Relaxed point defects in InAl4Sb5 (Imm2)

Each is one defect in a periodic cell, named by the atoms that it adds and removes. Nearby atoms may have rearranged, and its site needn't be the most stable one. Unless it was free, the lattice is the bulk crystal's, which may come from another functional.

One interstitial H atom (Al20HIn5Sb25, charge +1), loosely relaxed in r2SCAN+rVV10:
51
Lattice="-8.803 0 6.2303 2.2007 11.0107 3.1152 -4.4015 0 -12.4606" pbc="T T T"
H -4.45 1.081 -11.516
Sb -4.407 2.598 -10.618
Al -6.694 2.285 -9.232
Sb -6.601 -0.001 -7.899
Sb -6.615 4.438 -7.69
Sb -2.2 8.613 -7.662
In -4.405 0.006 -6.179
Al -8.814 4.474 -6.172
Al -4.402 4.458 -6.184
Al -4.429 8.761 -6.192
Sb -8.786 2.326 -4.598
Sb -4.403 2.323 -4.598
Sb -8.802 6.623 -4.599
Sb -4.401 6.613 -4.614
Al -6.591 2.26 -3.076
Al -2.187 2.281 -3.114
Al -10.998 6.517 -3.075
Al -6.595 6.555 -3.082
Al -2.199 6.557 -3.099
Al -10.917 2.259 -3.012
In -6.58 11.002 -3.037
Sb -6.607 0 -1.685
Sb -2.301 0.003 -1.736
Sb -10.988 4.401 -1.455
Sb -6.597 4.405 -1.499
Sb -2.207 4.404 -1.51
Sb -6.583 8.675 -1.48
Sb -2.217 8.677 -1.505
Al -8.776 4.467 0.049
Al -4.401 4.467 0.023
Al 0.005 4.526 -0.029
Al -0.023 8.744 -0.011
Al -8.768 8.751 0.031
Al -4.39 8.753 0.036
In -4.439 -0.001 0.067
Sb -8.817 10.991 1.443
Sb -8.8 2.313 1.612
Sb -4.408 2.334 1.62
Sb -8.791 6.615 1.625
Sb -4.399 6.607 1.615
Sb 0.007 6.622 1.624
Al -6.614 2.283 3.123
Al -6.593 6.571 3.15
Al -2.204 6.551 3.135
In -6.604 11.005 3.141
Sb -6.511 0.007 4.501
Sb -6.585 4.408 4.726
Sb -6.599 8.696 4.748
Sb -2.191 8.673 4.728
Al -4.383 8.74 6.233
In -6.608 10.547 9.045

One interstitial H atom (Al20HIn5Sb25, charge -1), loosely relaxed in r2SCAN+rVV10:
51
Lattice="-8.803 0 6.2303 2.2007 11.0107 3.1152 -4.4015 0 -12.4606" pbc="T T T"
Sb -4.415 2.31 -10.834
Al -6.626 2.247 -9.327
Sb -2.288 8.688 -7.791
Sb -6.627 4.4 -7.739
In -8.824 0.03 -6.199
Al -8.815 4.443 -6.183
Al -4.415 4.426 -6.225
Al -4.428 8.765 -6.224
Sb -4.417 11.007 -4.795
Sb -4.362 6.595 -4.672
Sb -8.814 2.318 -4.577
Sb -4.401 2.28 -4.647
Sb -8.806 6.606 -4.608
Al -2.156 2.281 -3.183
In -2.12 10.994 -3.193
Al -11.024 2.136 -3.059
Al -6.588 2.221 -3.101
Al -11.056 6.529 -3.119
Al -6.546 6.547 -3.134
Al -2.252 6.555 -3.014
Sb -2.234 0.03 -1.738
Sb -6.663 0.002 -1.646
Sb -11.07 4.35 -1.564
Sb -6.55 4.397 -1.548
Sb -2.229 4.362 -1.494
Sb -6.542 8.68 -1.549
Sb -2.23 8.726 -1.491
H -8.858 6.567 -1.073
Al -8.822 4.967 -0.251
Al -8.821 8.229 -0.248
In -4.423 0.018 0.009
In -0.045 0.019 -0.007
In -8.94 0.093 0.014
Al -4.411 4.432 0.045
Al -0.019 4.442 0.017
Al -4.409 8.783 0.039
Al -0.017 8.762 0.001
Sb -8.792 10.76 1.242
Sb -8.837 2.523 1.442
Sb -4.441 2.309 1.645
Sb -4.417 6.608 1.608
Sb -0.036 6.608 1.569
Sb -8.795 6.599 1.839
Al -6.717 2.269 3.065
Al -2.215 6.56 3.135
Al -6.55 6.578 3.237
Sb -6.625 0.034 4.533
Sb -6.604 4.371 4.742
Sb -2.226 8.696 4.73
Sb -6.597 8.759 4.751
Al -4.416 8.771 6.274

One interstitial H atom (Al20HIn5Sb25, atomic moments summing to 0.5 μB), loosely relaxed in r2SCAN+rVV10:
51
Lattice="-8.803 0 6.2303 2.2007 11.0107 3.1152 -4.4015 0 -12.4606" pbc="T T T"
Sb -4.414 2.301 -10.827
Al -6.621 2.246 -9.319
Sb -2.292 8.67 -7.785
Sb -6.623 4.4 -7.738
In -8.827 0.036 -6.21
Al -4.418 4.421 -6.228
Al -8.806 4.451 -6.185
Al -4.434 8.764 -6.225
Sb -4.415 11 -4.79
Sb -4.368 6.587 -4.672
Sb -8.811 2.317 -4.581
Sb -4.396 2.277 -4.646
Sb -8.812 6.609 -4.607
Al -2.168 2.297 -3.171
In -2.129 10.988 -3.184
Al -11.015 2.123 -3.077
Al -6.584 2.224 -3.115
Al -11.06 6.525 -3.13
Al -6.551 6.55 -3.145
Al -2.272 6.549 -3.011
Sb -6.648 0.01 -1.652
Sb -2.224 0.029 -1.726
Sb -11.078 4.331 -1.568
Sb -6.542 4.394 -1.545
Sb -2.231 4.364 -1.473
Sb -6.551 8.677 -1.547
Sb -2.231 8.723 -1.485
H -8.861 6.566 -1.1
Al -8.824 4.993 -0.305
Al -8.823 8.199 -0.264
In -4.42 0.023 0.014
In -0.038 0.017 0
In -8.933 0.103 -0.021
Al -0.015 4.441 0.022
Al -4.417 8.778 0.038
Al -0.02 8.765 0.003
Al -4.414 4.433 0.055
Sb -8.805 10.74 1.253
Sb -8.832 2.529 1.471
Sb -4.415 6.61 1.613
Sb -0.04 6.604 1.572
Sb -4.431 2.305 1.652
Sb -8.8 6.574 1.86
Al -6.692 2.299 3.077
Al -2.215 6.562 3.137
Al -6.538 6.595 3.238
Sb -6.632 0.035 4.533
Sb -2.225 8.697 4.729
Sb -6.601 4.389 4.756
Sb -6.604 8.784 4.756
Al -4.413 8.781 6.263

Sn in place of one Sb atom (Al40In10Sb49Sn, charge -1), relaxed in r2SCAN+rVV10:
100
Lattice="2.2007 -11.0107 9.3455 8.803 0 -12.4606 6.6022 11.0107 9.3455" pbc="T T T"
Sb 6.609 -0.003 -7.943
Sb 11.005 4.404 -7.763
Al 8.792 -4.459 -6.239
In 4.403 -0.001 -6.229
In 8.804 -0.001 -6.207
Sb 8.808 -6.606 -4.641
Sb 8.812 -2.342 -4.644
Sb 8.81 2.344 -4.644
Sb 13.209 6.601 -4.638
Al 11.005 -6.573 -3.108
Al 6.614 -2.243 -3.125
Al 11.005 -2.245 -3.106
Al 6.614 2.238 -3.122
Al 11.003 2.238 -3.108
Al 11.004 6.572 -3.111
Sn 11 -0.003 -1.776
Sb 2.188 -0.005 -1.719
Sb 6.602 -0.003 -1.691
Sb 11.005 -8.71 -1.519
Sb 6.611 -4.396 -1.534
Sb 11.007 -4.42 -1.543
Sb 6.61 4.393 -1.53
Sb 11.004 4.417 -1.549
Sb 15.406 8.69 -1.521
Al 8.803 -8.759 -0.006
Al 4.408 -4.451 -0.004
Al 8.813 -4.433 0
Al 13.194 -4.442 0.009
In 4.397 0.001 -0.014
In 8.887 0.001 -0.048
In 13.11 -0.005 -0.048
Al 8.816 4.438 0.004
Al 13.189 4.428 0.003
Al 13.205 8.749 -0.003
Sb 4.399 -6.606 1.587
Sb 8.799 -6.599 1.568
Sb 4.405 -2.315 1.591
Sb 8.789 -2.299 1.596
Sb 13.223 -2.302 1.597
Sb 4.402 2.315 1.596
Sb 8.785 2.302 1.597
Sb 13.221 2.294 1.597
Sb 8.806 6.606 1.58
Sb 13.199 6.591 1.574
Al 6.608 -6.565 3.112
Al 10.994 -6.552 3.104
Al 2.204 -2.259 3.107
Al 6.606 -2.266 3.111
Al 11.005 -2.266 3.088
Al 15.404 -2.27 3.112
Al 2.202 2.249 3.112
Al 6.604 2.262 3.113
Al 11.003 2.257 3.087
Al 15.401 2.26 3.112
Al 6.602 6.565 3.108
Al 11.004 6.557 3.115
Sb 2.2 -0.006 4.522
Sb 6.592 -0.002 4.513
Sb 11 -0.004 4.498
Sb 15.4 -0.004 4.505
Sb 6.605 -8.694 4.716
Sb 2.201 -4.408 4.7
Sb 6.609 -4.415 4.7
Sb 11.008 -4.401 4.699
Sb 6.608 4.416 4.696
Sb 11.006 4.397 4.698
Sb 11.008 8.693 4.713
Al 4.399 -8.758 6.222
Al 4.41 -4.457 6.224
Al 8.809 -4.457 6.233
In 8.801 0.001 6.225
In 13.198 0.002 6.221
In 17.594 -0.007 6.224
Al 8.806 4.447 6.231
Al 4.41 4.457 6.221
Al 13.205 4.454 6.232
Al 8.801 8.75 6.22
In 4.4 -0.001 6.251
Sb 4.402 -6.61 7.815
Sb 4.399 -2.339 7.82
Sb 8.801 -2.316 7.825
Sb 13.208 -2.302 7.825
Sb 4.394 2.342 7.817
Sb 8.797 2.316 7.834
Sb 13.205 2.316 7.824
Sb 8.803 6.604 7.818
Al 6.606 -6.559 9.346
Al 11.005 -2.257 9.336
Al 6.595 -2.243 9.341
Al 6.587 2.237 9.341
Al 11.004 2.255 9.339
Al 6.601 6.549 9.352
Sb 11.009 -0.001 10.743
Sb 6.596 -0.002 10.773
Sb 6.594 -4.399 10.931
Sb 6.594 4.39 10.933
In 8.799 -0.003 12.45
Al 8.796 4.446 12.462
Sb 8.802 -2.315 14.055
Sb 8.8 2.311 14.057

Sn in place of one Sb atom (Al40In10Sb49Sn, charge +1, atomic moments summing to 1 μB), relaxed in r2SCAN+rVV10:
100
Lattice="2.2007 -11.0107 9.3455 8.803 0 -12.4606 6.6022 11.0107 9.3455" pbc="T T T"
Sb 6.572 0.007 -7.949
Sb 10.984 4.406 -7.754
Al 8.771 -4.462 -6.244
In 8.775 0 -6.228
Sb 8.771 -2.335 -4.661
Sb 8.785 -6.599 -4.636
Sb 8.794 2.316 -4.635
Sb 13.188 6.609 -4.641
Al 10.983 -6.574 -3.111
Al 6.587 -2.263 -3.126
Al 10.958 -2.282 -3.14
Al 6.594 2.27 -3.114
Al 10.995 2.304 -3.117
Al 10.99 6.59 -3.106
In 15.394 11.008 -3.107
Sn 10.984 -0.016 -1.815
Sb 2.204 0.005 -1.716
Sb 6.64 -0.002 -1.721
Sb 10.985 -8.705 -1.514
Sb 6.584 -4.399 -1.522
Sb 10.98 -4.427 -1.534
Sb 6.588 4.41 -1.516
Sb 10.992 4.434 -1.524
Sb 15.387 8.698 -1.514
Al 8.78 -8.749 -0.006
Al 4.383 -4.453 0.009
Al 8.785 -4.451 0.002
Al 13.176 -4.442 -0.001
In 4.406 0.004 0.017
In 8.85 0.004 0.043
In 13.096 0.038 0.044
Al 8.791 4.463 0.007
Al 13.185 4.459 0.007
Al 13.185 8.759 -0.001
Sb 4.387 -6.608 1.596
Sb 8.782 -6.608 1.589
Sb 4.387 -2.318 1.6
Sb 8.79 -2.33 1.614
Sb 13.183 -2.316 1.605
Sb 4.388 2.324 1.601
Sb 8.794 2.33 1.611
Sb 13.195 2.34 1.626
Sb 8.79 6.611 1.599
Sb 13.178 6.609 1.582
Al 6.587 -6.561 3.124
Al 10.98 -6.547 3.118
Al 2.181 -2.252 3.114
Al 6.579 -2.251 3.12
Al 10.989 -2.254 3.127
Al 15.389 -2.248 3.115
Al 2.18 2.259 3.113
Al 6.583 2.258 3.118
Al 10.988 2.273 3.13
Al 15.397 2.267 3.128
Al 6.584 6.565 3.119
Al 10.988 6.564 3.127
Sb 2.178 0.003 4.52
Sb 6.583 0.003 4.525
Sb 10.988 0.006 4.522
Sb 15.394 0.004 4.518
Sb 6.588 -8.698 4.722
Sb 2.183 -4.401 4.704
Sb 6.596 -4.407 4.702
Sb 10.989 -4.406 4.719
Sb 6.597 4.407 4.704
Sb 10.985 4.414 4.72
Sb 10.981 8.704 4.716
Al 4.383 -8.747 6.23
Al 4.388 -4.456 6.221
Al 8.781 -4.444 6.245
In 4.374 -0.003 6.239
In 8.784 0.005 6.238
In 13.188 0.013 6.235
Al 4.389 4.467 6.223
Al 8.784 4.456 6.247
Al 13.187 4.459 6.24
Al 8.783 8.756 6.23
Sb 4.382 -6.603 7.819
Sb 4.374 -2.333 7.815
Sb 8.776 -2.307 7.838
Sb 13.187 -2.294 7.835
Sb 4.389 2.324 7.818
Sb 8.785 2.314 7.837
Sb 13.186 2.322 7.829
Sb 8.786 6.611 7.825
Al 6.58 -6.552 9.35
Al 6.562 -2.258 9.342
Al 10.98 -2.259 9.342
Al 6.579 2.271 9.347
Al 10.986 2.264 9.343
Al 6.585 6.567 9.354
Sb 6.526 0.004 10.749
Sb 10.961 0.001 10.74
Sb 6.583 -4.404 10.941
Sb 6.585 4.412 10.941
In 8.757 0.005 12.475
In 13.169 0.005 12.466
Al 8.786 4.458 12.467
Sb 8.783 -2.315 14.06
Sb 8.785 2.321 14.06

Sn in place of one Sb atom (Al40In10Sb49Sn, atomic moments summing to 0.5 μB), relaxed in r2SCAN+rVV10:
100
Lattice="2.2007 -11.0107 9.3455 8.803 0 -12.4606 6.6022 11.0107 9.3455" pbc="T T T"
Sb 6.586 -0.004 -7.94
Sb 10.997 4.405 -7.766
Al 8.788 -4.471 -6.248
In 8.79 -0.002 -6.221
Sb 8.792 -2.345 -4.664
Sb 8.8 2.336 -4.656
Sb 8.8 -6.611 -4.637
Sb 13.201 6.606 -4.64
Al 11 -6.579 -3.107
Al 6.607 -2.262 -3.132
Al 10.979 -2.292 -3.13
Al 6.621 2.252 -3.122
Al 11 2.275 -3.136
Al 11.002 6.567 -3.106
Sn 11.002 -0.006 -1.849
Sb 2.229 -0.008 -1.708
Sb 6.688 -0.007 -1.711
Sb 11.002 -8.712 -1.517
Sb 6.596 -4.402 -1.529
Sb 10.998 -4.432 -1.532
Sb 6.601 4.394 -1.522
Sb 11.002 4.417 -1.538
Sb 15.397 8.684 -1.512
Al 8.798 -8.764 -0.008
Al 4.399 -4.462 0.004
Al 8.799 -4.46 -0.005
Al 13.195 -4.455 -0.004
In 0.01 -0.015 0.004
In 4.447 -0.005 0.008
Al 8.808 4.448 -0.001
Al 13.189 4.444 -0.001
Al 13.191 8.752 -0.003
In 8.91 -0.014 0.055
In 13.064 0.001 0.055
Sb 4.402 -6.619 1.593
Sb 8.796 -6.612 1.576
Sb 4.407 -2.325 1.597
Sb 8.803 -2.341 1.614
Sb 13.196 -2.334 1.609
Sb 4.404 2.314 1.599
Sb 8.806 2.324 1.606
Sb 13.202 2.328 1.618
Sb 8.799 6.608 1.583
Sb 13.189 6.597 1.58
Al 6.607 -6.572 3.119
Al 10.992 -6.55 3.106
Al 2.197 -2.259 3.109
Al 6.598 -2.266 3.122
Al 11.001 -2.273 3.127
Al 15.398 -2.264 3.112
Al 2.197 2.247 3.113
Al 6.6 2.249 3.116
Al 10.998 2.264 3.126
Al 15.405 2.254 3.121
Al 6.599 6.558 3.108
Al 10.995 6.555 3.12
Sb 2.193 -0.007 4.522
Sb 6.591 -0.005 4.523
Sb 10.997 -0.003 4.517
Sb 15.412 -0.007 4.517
Sb 6.609 -8.704 4.72
Sb 2.198 -4.413 4.695
Sb 6.605 -4.419 4.704
Sb 10.999 -4.41 4.718
Sb 6.606 4.408 4.695
Sb 10.997 4.407 4.718
Sb 10.997 8.693 4.713
Al 4.404 -8.763 6.225
Al 4.399 -4.469 6.223
Al 8.796 -4.461 6.244
In 4.39 -0.007 6.246
In 8.797 -0.005 6.232
In 13.201 0.005 6.227
Al 8.792 4.447 6.241
Al 4.401 4.462 6.214
Al 13.2 4.451 6.238
Al 8.796 8.747 6.224
Sb 4.397 -6.618 7.819
Sb 4.387 -2.342 7.812
Sb 8.786 -2.318 7.831
Sb 13.194 -2.304 7.824
Sb 4.399 2.338 7.803
Sb 8.79 2.309 7.834
Sb 13.197 2.315 7.83
Sb 8.797 6.602 7.824
Al 6.598 -6.564 9.348
Al 6.572 -2.259 9.338
Al 10.991 -2.259 9.336
Al 10.994 2.249 9.341
Al 6.578 2.251 9.338
Al 6.595 6.551 9.353
Sb 6.501 -0.003 10.755
Sb 10.961 -0.005 10.751
Sb 6.597 -4.404 10.929
Sb 6.594 4.394 10.936
In 8.741 -0.003 12.463
In 13.178 -0.003 12.46
Al 8.797 4.443 12.46
Sb 8.793 -2.321 14.055
Sb 8.798 2.311 14.061

One interstitial Zn atom (Al40In10Sb50Zn, charge +2), relaxed in r2SCAN+rVV10:
101
Lattice="2.2007 -11.0107 9.3455 8.803 0 -12.4606 6.6022 11.0107 9.3455" pbc="T T T"
Zn 8.808 -0.004 -9.398
Sb 6.548 0.001 -7.906
Sb 10.998 4.426 -7.725
Al 8.796 -4.466 -6.214
In 8.803 0 -6.132
Sb 8.783 -6.623 -4.637
Sb 8.798 -2.348 -4.607
Sb 8.797 2.347 -4.608
Sb 13.189 6.622 -4.639
Al 11.001 -6.492 -3.167
Al 6.598 -2.251 -3.09
Al 10.997 -2.257 -3.093
Al 10.991 2.245 -3.088
Al 6.601 2.254 -3.086
Al 10.996 6.543 -3.1
Sb 2.24 0.001 -1.713
Sb 6.599 0.001 -1.692
Sb 10.997 -0.007 -1.69
Sb 11.003 -8.659 -1.51
Sb 6.602 -4.402 -1.512
Sb 11.003 -4.411 -1.503
Sb 6.602 4.406 -1.51
Sb 10.995 4.399 -1.511
Sb 15.407 8.664 -1.513
Al 8.751 -8.711 0.01
Al 4.405 -4.459 0.018
Al 8.796 -4.449 0.016
Al 13.212 -4.445 0.014
In 4.412 0.006 0.033
In 8.797 0 0.028
In 13.201 0.005 0.014
Al 13.193 4.444 0.009
Al 8.798 4.451 0.02
Al 13.156 8.71 0.01
Sb 4.397 -6.604 1.606
Sb 8.803 -6.592 1.615
Sb 4.417 -2.318 1.603
Sb 8.802 -2.32 1.612
Sb 13.198 -2.311 1.603
Sb 4.414 2.33 1.602
Sb 8.798 2.321 1.61
Sb 13.195 2.32 1.606
Sb 8.8 6.606 1.6
Sb 13.202 6.589 1.608
Al 6.594 -6.547 3.127
Al 10.998 -6.539 3.142
Al 2.247 -2.298 3.136
Al 6.608 -2.27 3.128
Al 11.002 -2.258 3.119
Al 15.404 -2.258 3.1
Al 2.247 2.307 3.136
Al 6.606 2.273 3.127
Al 10.996 2.259 3.119
Al 15.4 2.255 3.1
Al 10.992 6.545 3.124
Al 6.605 6.561 3.13
Sb 6.6 0.003 4.508
Sb 10.976 0.002 4.517
Sb 15.353 0 4.512
Sb 2.257 0.005 4.563
Sb 6.611 -8.666 4.738
Sb 2.199 -4.417 4.738
Sb 6.608 -4.404 4.722
Sb 10.998 -4.391 4.724
Sb 6.604 4.412 4.718
Sb 11 4.401 4.715
Sb 11.011 8.667 4.734
Al 4.392 -8.751 6.227
Al 4.412 -4.455 6.243
In 13.161 -0.002 6.24
Al 8.802 4.449 6.242
Al 4.411 4.461 6.241
Al 13.191 4.461 6.247
Al 8.794 8.749 6.229
Al 8.802 -4.453 6.253
In 8.793 0.003 6.253
In 4.535 0.003 6.359
Sb 4.419 -6.613 7.826
Sb 8.796 -2.315 7.838
Sb 13.188 -2.32 7.822
Sb 8.798 2.324 7.838
Sb 13.183 2.317 7.825
Sb 8.821 6.611 7.823
Sb 4.397 -2.343 7.864
Sb 4.387 2.352 7.863
Al 10.995 -2.273 9.349
Al 6.602 6.494 9.29
Al 6.61 -6.541 9.365
Al 6.612 -2.249 9.367
Al 6.608 2.263 9.357
Al 10.993 2.27 9.353
Sb 10.997 -0.001 10.731
Sb 6.597 0.012 10.761
Sb 6.607 -4.396 10.953
Sb 6.6 4.417 10.955
In 8.799 0 12.469
Al 8.804 4.451 12.477
In 13.068 0.001 12.573
Sb 8.805 -2.311 14.062
Sb 8.802 2.314 14.063
In 8.792 0.003 18.597

One interstitial Zn atom (Al40In10Sb50Zn), relaxed in r2SCAN+rVV10:
101
Lattice="2.2007 -11.0107 9.3455 8.803 0 -12.4606 6.6022 11.0107 9.3455" pbc="T T T"
Sb 6.601 0.006 -7.936
Sb 11.003 4.403 -7.765
Al 8.798 -4.454 -6.206
In 8.804 0.009 -6.223
Sb 13.177 6.605 -4.666
Sb 8.807 -6.618 -4.641
Sb 8.809 -2.308 -4.633
Sb 8.808 2.323 -4.629
Al 11.01 -6.553 -3.115
Al 6.613 -2.258 -3.124
Al 11.008 -2.257 -3.12
Al 6.612 2.256 -3.114
Al 11.006 2.255 -3.119
Al 10.994 6.558 -3.114
Sb 2.208 -0.01 -1.703
Sb 6.617 -0.003 -1.722
Sb 11.003 0 -1.718
Sb 11.007 -8.679 -1.515
Sb 6.634 -4.409 -1.543
Sb 11.015 -4.4 -1.527
Sb 6.605 4.403 -1.525
Sb 10.993 4.405 -1.532
Sb 15.376 8.732 -1.523
Al 8.805 -8.756 -0.005
Al 4.433 -4.459 -0.001
Al 8.82 -4.451 0.001
Al 13.211 -4.451 0.003
In 4.421 0.022 -0.006
In 8.807 -0.001 0.004
In 13.203 0.002 -0.003
Al 13.177 4.438 0.013
Al 8.801 4.45 0.006
Al 13.182 8.761 0.006
Sb 4.446 -6.648 1.599
Sb 8.822 -6.606 1.582
Sb 4.45 -2.286 1.598
Sb 8.82 -2.317 1.595
Sb 13.204 -2.311 1.588
Sb 4.4 2.324 1.606
Sb 8.804 2.317 1.599
Sb 13.203 2.308 1.607
Sb 8.809 6.602 1.595
Sb 13.215 6.603 1.586
In 6.6 -11.005 3.12
Al 6.639 -6.571 3.133
Al 11.013 -6.56 3.119
Al 2.209 -2.256 3.114
Al 6.638 -2.251 3.127
Al 11.014 -2.262 3.111
Al 15.399 -2.258 3.097
Al 6.604 2.248 3.112
Al 11.002 2.245 3.115
Al 15.403 2.248 3.112
Al 2.2 2.256 3.114
Al 6.606 6.552 3.122
Al 11.012 6.559 3.119
Sb 2.201 0.007 4.526
Sb 6.61 0.002 4.531
Sb 11.004 -0.01 4.521
Sb 15.388 -0.007 4.502
Sb 6.609 -8.7 4.73
Sb 2.207 -4.41 4.745
Sb 6.608 -4.407 4.709
Sb 11.001 -4.407 4.704
Sb 6.601 4.394 4.701
Sb 11.015 4.398 4.697
Sb 11.016 8.697 4.71
Al 4.409 -8.766 6.239
Al 8.807 -4.454 6.238
In 4.4 0.001 6.235
In 8.809 0.003 6.243
In 13.204 -0.009 6.235
In 17.587 0.034 6.213
Al 4.396 4.445 6.222
Al 8.808 4.43 6.215
Al 13.212 4.443 6.231
Al 8.807 8.762 6.207
Al 4.418 -4.453 6.258
Sb 4.414 -6.616 7.825
Sb 4.411 -2.308 7.835
Sb 8.806 -2.317 7.826
Sb 13.195 -2.322 7.829
Sb 4.398 2.319 7.821
Sb 8.807 2.32 7.843
Sb 13.212 2.309 7.823
Sb 8.807 6.6 7.782
Al 6.61 -2.263 9.344
Al 10.999 -2.268 9.344
Al 6.59 2.233 9.333
Al 11.019 2.231 9.338
Al 6.57 6.555 9.335
Al 6.61 -6.559 9.354
Sb 6.607 -0.012 10.75
Sb 11.001 -0.015 10.751
Sb 6.609 -4.405 10.937
Sb 6.566 4.367 10.94
Zn 8.796 6.576 10.865
In 8.802 -0.01 12.469
Al 8.808 4.431 12.477
Sb 8.801 -2.322 14.057
Sb 8.808 2.293 14.078

One interstitial Zn atom (Al40In10Sb50Zn, charge +1, atomic moments summing to 0.5 μB), relaxed in r2SCAN+rVV10:
101
Lattice="2.2007 -11.0107 9.3455 8.803 0 -12.4606 6.6022 11.0107 9.3455" pbc="T T T"
Sb 6.604 0.004 -7.952
Sb 10.991 4.414 -7.764
Al 8.785 -4.449 -6.216
In 8.782 0.014 -6.215
Sb 13.147 6.611 -4.684
Sb 8.813 -6.608 -4.646
Sb 8.817 -2.307 -4.639
Sb 8.797 2.328 -4.627
Al 11.008 -6.555 -3.114
Al 11.008 -2.254 -3.117
Al 6.612 -2.245 -3.138
Al 6.601 2.264 -3.114
Al 10.997 2.257 -3.121
Al 10.979 6.562 -3.108
Sb 2.205 0.006 -1.718
Sb 6.612 0 -1.721
Sb 10.998 0.004 -1.722
Sb 6.654 -4.401 -1.563
Sb 11 -8.686 -1.516
Sb 11.013 -4.401 -1.53
Sb 6.605 4.409 -1.527
Sb 11 4.404 -1.534
Sb 15.397 8.711 -1.522
Al 8.801 -8.751 -0.006
Al 4.472 -4.456 -0.032
Al 8.825 -4.446 0.007
Al 13.209 -4.443 -0.001
In 4.406 0.032 -0.017
In 8.807 0.009 -0.001
In 13.191 0.006 -0.005
Al 8.803 4.456 0.003
Al 13.178 4.455 0.02
Al 13.185 8.747 0.012
Sb 4.424 -6.629 1.588
Sb 8.808 -6.604 1.58
Sb 4.422 -2.298 1.598
Sb 8.805 -2.306 1.589
Sb 13.192 -2.305 1.585
Sb 4.406 2.328 1.605
Sb 8.803 2.324 1.593
Sb 13.203 2.315 1.599
Sb 8.805 6.61 1.584
Sb 13.203 6.606 1.595
Al 6.629 -6.555 3.136
Al 10.999 -6.555 3.121
Al 6.63 -2.263 3.132
Al 11 -2.251 3.109
Al 15.391 -2.243 3.086
Al 2.199 2.279 3.1
Al 6.61 2.261 3.111
Al 10.997 2.259 3.107
Al 15.391 2.251 3.121
Al 6.606 6.557 3.11
Al 10.997 6.562 3.114
In 11.001 11.007 3.112
Al 2.208 -2.195 3.162
Sb 6.599 0.006 4.511
Sb 11.001 0.005 4.508
Sb 15.387 -0.008 4.517
Sb 2.198 0.054 4.551
Sb 6.609 -8.7 4.708
Sb 2.203 -4.397 4.725
Sb 6.612 -4.404 4.715
Sb 10.997 -4.396 4.697
Sb 6.6 4.41 4.701
Sb 11.01 4.41 4.696
Sb 11.01 8.692 4.709
Al 4.419 -8.748 6.229
Al 4.424 -4.449 6.248
Al 8.811 -4.448 6.24
In 4.418 0.006 6.246
In 8.805 -0.009 6.222
In 13.188 0.001 6.233
Al 4.392 4.44 6.214
Al 8.806 4.423 6.218
Al 13.21 4.441 6.218
Al 8.806 8.775 6.212
Sb 4.406 -6.606 7.821
Sb 4.404 -2.309 7.832
Sb 8.809 -2.311 7.825
Sb 13.206 -2.312 7.822
Sb 4.396 2.329 7.832
Sb 8.802 2.306 7.82
Sb 13.209 2.32 7.824
Sb 8.805 6.602 7.801
In 2.199 -10.976 9.321
Al 6.609 -6.553 9.348
Al 6.61 -2.258 9.337
Al 11.007 -2.259 9.338
Al 6.605 2.235 9.323
Al 11.002 2.236 9.319
Al 6.525 6.556 9.299
Sb 6.596 -0.004 10.75
Sb 11.006 -0.003 10.742
Sb 6.606 -4.4 10.933
Sb 6.581 4.389 10.932
Zn 8.788 6.592 10.862
In 8.804 -0.021 12.451
Al 8.805 4.403 12.504
Sb 8.802 -2.327 14.058
Sb 8.801 2.273 14.087

One interstitial Cl atom (Al20ClIn5Sb25, charge +1), loosely relaxed in r2SCAN+rVV10:
51
Lattice="-8.803 0 6.2303 2.2007 11.0107 3.1152 -4.4015 0 -12.4606" pbc="T T T"
Sb -4.32 2.318 -10.677
Al -6.609 2.296 -9.301
Sb -6.641 0.009 -7.946
Sb -6.631 4.473 -7.776
Sb -2.235 8.69 -7.799
Al -4.422 4.505 -6.297
Al -4.409 8.788 -6.262
In -8.84 0.018 -6.229
Al -8.802 4.479 -6.219
In -13.066 0.107 -6.09
Sb -4.49 2.338 -4.762
Sb -8.785 6.633 -4.653
Sb -4.407 6.622 -4.685
Sb -8.805 2.339 -4.643
Al -2.219 2.428 -3.461
Al -11.006 6.55 -3.164
Al -2.212 6.548 -3.171
In -2.201 10.992 -3.173
Al -6.607 2.287 -3.144
Al -6.584 6.598 -3.135
Al -10.908 2.317 -3.018
Sb -6.563 0.025 -1.755
Sb -6.574 4.435 -1.575
Sb -2.232 8.665 -1.562
Sb -2.215 4.364 -1.511
Sb -10.958 4.469 -1.491
Sb -6.607 8.713 -1.525
Sb -2.193 1.071 -1.268
Al 0.005 8.257 -0.216
Al 0.007 4.232 -0.013
Al -8.741 4.517 -0.027
Al -4.431 4.483 0.011
Al -8.829 8.76 -0.048
Al -4.406 8.766 -0.016
In -4.538 0.229 0.133
Sb -8.792 11.007 1.378
Sb -8.724 2.35 1.5
Sb -0.012 6.301 1.565
Sb -8.789 6.63 1.582
Sb -4.412 6.641 1.571
Cl -0.02 9.484 1.632
Sb -4.467 2.475 1.746
Al -6.596 6.581 3.107
Al -2.208 6.597 3.073
In -6.589 11.009 3.064
Al -6.659 2.316 3.192
Sb -6.631 0.005 4.488
Sb -2.179 8.767 4.646
Sb -6.616 4.449 4.733
Sb -6.565 8.712 4.688
Al -4.369 8.754 6.199
